Relaxed surfaces of SrSi2O5 (P-1)

Miller indices refer to the conventional cell with roughly a = 6.6 Å, b = 7.3 Å, c = 7.6 Å, alpha = 69.5°, beta = 82.0°, gamma = 84.7°. A slab's termination, or an adsorbate's site, needn't be the most stable one. Unless it was free, the lattice is the bulk crystal's, which may come from another functional.

A (211) slab (80 O, 32 Si and 16 Sr atoms), relaxed in r2SCAN+rVV10 with the first 56 atoms held:
128
Lattice="8.7134 0 0 -0.1071 12.9993 0 0 0 27.5923" pbc="T T F"
O 6.595 6.901 11.475
O 8.227 11.53 11.636
Si 1.122 1.469 11.769
O 3.047 8.434 11.824
Si 3.825 3.095 11.879
O 8.382 5.083 11.91
Sr 7.237 9.237 11.888
Sr 4.357 6.322 12.059
O 1.827 6.4 12.114
O 1.645 12.928 12.052
Si 1.326 4.696 12.245
Si 4.001 9.706 12.205
Si 1.272 11.196 12.245
Si 7.257 12.686 12.286
O 0.824 2.992 12.377
Sr 7.008 3.071 12.432
O 0.899 9.464 12.439
Sr 4.128 0.156 12.603
O 2.983 4.309 12.58
Si 7.54 6.298 12.612
O 8.318 0.958 12.667
Si 1.53 7.924 12.722
O 3.031 10.862 12.854
O 4.77 2.491 13.015
O 8.583 7.408 13.191
O 5.072 9.11 13.324
O 6.306 12.204 13.505
O 6.546 5.559 13.689
O 0.74 11.507 13.903
O 0.98 4.862 14.087
O 2.214 7.957 14.269
O 7.416 9.659 14.401
O 2.624 1.576 14.577
O 4.256 6.204 14.738
O 7.789 3.109 14.926
Si 5.756 9.143 14.871
Sr 3.265 3.912 14.989
Si 8.459 10.768 14.98
O 4.304 12.757 15.012
Sr 0.386 0.997 15.161
O 6.569 1.075 15.216
O 6.387 7.602 15.153
Si 0.029 4.38 15.307
Si 6.014 5.87 15.347
Si 5.96 12.37 15.347
Si 3.285 7.361 15.387
O 5.641 4.139 15.54
Sr 2.929 10.744 15.533
O 5.459 10.666 15.478
Si 3.568 0.972 15.714
Sr 0.049 7.829 15.704
O 7.617 11.983 15.682
Si 6.272 2.598 15.823
O 4.239 8.632 15.768
O 7.772 5.537 15.956
O 0.691 10.165 16.117
O 0.202 9.238 7.873
O 0.269 2.761 8.075
O 1.922 5.92 8.182
O 6.957 7.202 8.327
O 1.916 12.41 8.355
O 3.782 3.88 8.637
O 7.186 0.706 8.741
Sr 2.48 1.767 8.669
O 5.937 5.103 8.821
O 3.696 10.412 8.792
Sr 8.427 11.548 8.839
Si 7.952 8.442 8.853
Si 5.498 6.745 9.011
O 4.887 8.33 9.024
O 5.85 11.651 8.955
O 5.028 1.829 9.134
Si 8.071 2.026 9.131
Sr 8.478 5.25 9.147
Sr 2.268 8.306 9.065
Si 2.834 5.119 9.195
Si 5.346 3.524 9.35
Si 5.261 10.057 9.347
Si 2.839 11.68 9.427
Si 5.69 0.236 9.54
O 6.907 9.592 9.454
O 3.985 6.269 9.675
O 7.024 3.134 9.792
O 0.089 7.792 10.047
O 3.935 12.768 10.006
O 0.428 1.42 10.256
O 1.859 4.554 10.403
O 1.854 10.95 10.551
O 4.89 3.879 10.914
O 4.986 10.169 11.017
O 6.29 0.267 11.141
O 2.81 1.992 11.251
O 4.584 2.076 16.341
O 1.103 3.8 16.451
O 2.301 6.898 16.576
O 2.504 0.188 16.678
O 5.432 6.116 17.042
O 5.427 12.512 17.19
O 6.965 2.648 17.336
O 7.197 9.274 17.545
O 3.351 4.299 17.586
O 0.369 0.933 17.801
O 3.302 10.797 17.917
Si 1.703 3.831 18.053
O 0.379 7.475 18.138
Si 2.047 0.544 18.243
Si 4.447 5.387 18.166
Si 2.025 7.009 18.245
Sr 7.522 11.816 18.446
Si 4.453 11.947 18.397
Si 8.035 2.041 18.461
O 2.365 2.238 18.458
Sr 5.018 8.76 18.527
O 1.436 5.416 18.638
O 2.399 8.736 18.569
Si 1.788 10.322 18.581
Si 8.047 8.625 18.74
Sr 7.573 5.518 18.753
O 3.59 6.654 18.801
O 1.349 11.963 18.771
Sr 4.914 2.3 18.924
O 0.207 3.361 18.852
O 3.612 0.187 18.955
O 5.37 4.657 19.238
O 0.329 9.864 19.265
O 5.365 11.146 19.411
O 7.124 1.306 19.518
O 7.085 7.829 19.72
